Relaxed structures from a DFT study of gaseous Ni(EtCp)F; name: (ethylcyclopentadienyl)fluoronickel

They can include metastable forms and fragments. An ion may have rearranged or come apart. Learned potentials proposed many of the starting structures.

The neutral form of Ni(EtCp)F (7 C, 1 F, 9 H and 1 Ni atoms, triplet), relaxed in ωB97X-D3(BJ):
18
pbc="F F F"
Ni 0.858 1.346 0.584
C 0.006 -0.515 1.237
C -0.565 -0.163 -0.025
C -0.455 -0.941 -1.31
C 0.973 -1.386 -1.637
C -1.23 1.088 0.149
C -1.075 1.502 1.505
C -0.31 0.508 2.178
H 0.603 -1.404 1.441
H -0.851 -0.32 -2.129
H -1.116 -1.823 -1.245
H 1.646 -0.517 -1.719
H 1.376 -2.049 -0.855
H 1.004 -1.937 -2.589
H -1.747 1.641 -0.636
H -1.455 2.426 1.942
H 0 0.535 3.223
F 2.339 2.008 -0.115

The cation of Ni(EtCp)F (7 C, 1 F, 9 H and 1 Ni atoms, charge +1, doublet), relaxed in ωB97X-D3(BJ):
18
pbc="F F F"
Ni 0.772 1.459 0.585
C 0.118 -0.467 1.234
C -0.486 -0.085 -0.042
C -0.325 -0.771 -1.344
C 1.004 -1.501 -1.542
C -1.302 1.107 0.205
C -1.162 1.451 1.543
C -0.276 0.468 2.186
H 0.791 -1.31 1.386
H -0.52 -0.048 -2.152
H -1.172 -1.489 -1.384
H 1.847 -0.795 -1.493
H 1.153 -2.295 -0.795
H 1.017 -1.977 -2.532
H -1.87 1.643 -0.557
H -1.607 2.315 2.041
H 0.033 0.494 3.234
F 1.984 1.802 -0.575

The anion of Ni(EtCp)F (7 C, 1 F, 9 H and 1 Ni atoms, charge -1, doublet), relaxed in ωB97X-D3(BJ):
18
pbc="F F F"
Ni 1.234 1.302 1.017
C -0.069 -0.531 1.267
C -0.655 -0.264 -0.009
C -0.533 -1.14 -1.229
C 0.898 -1.2 -1.783
C -1.229 1.018 0.042
C -1.007 1.572 1.339
C -0.333 0.586 2.127
H 0.401 -1.471 1.566
H -1.212 -0.758 -2.012
H -0.875 -2.168 -1.001
H 1.264 -0.187 -2.015
H 1.587 -1.619 -1.033
H 0.959 -1.82 -2.696
H -1.696 1.535 -0.802
H -1.384 2.532 1.701
H -0.149 0.631 3.204
F 2.8 1.981 0.318
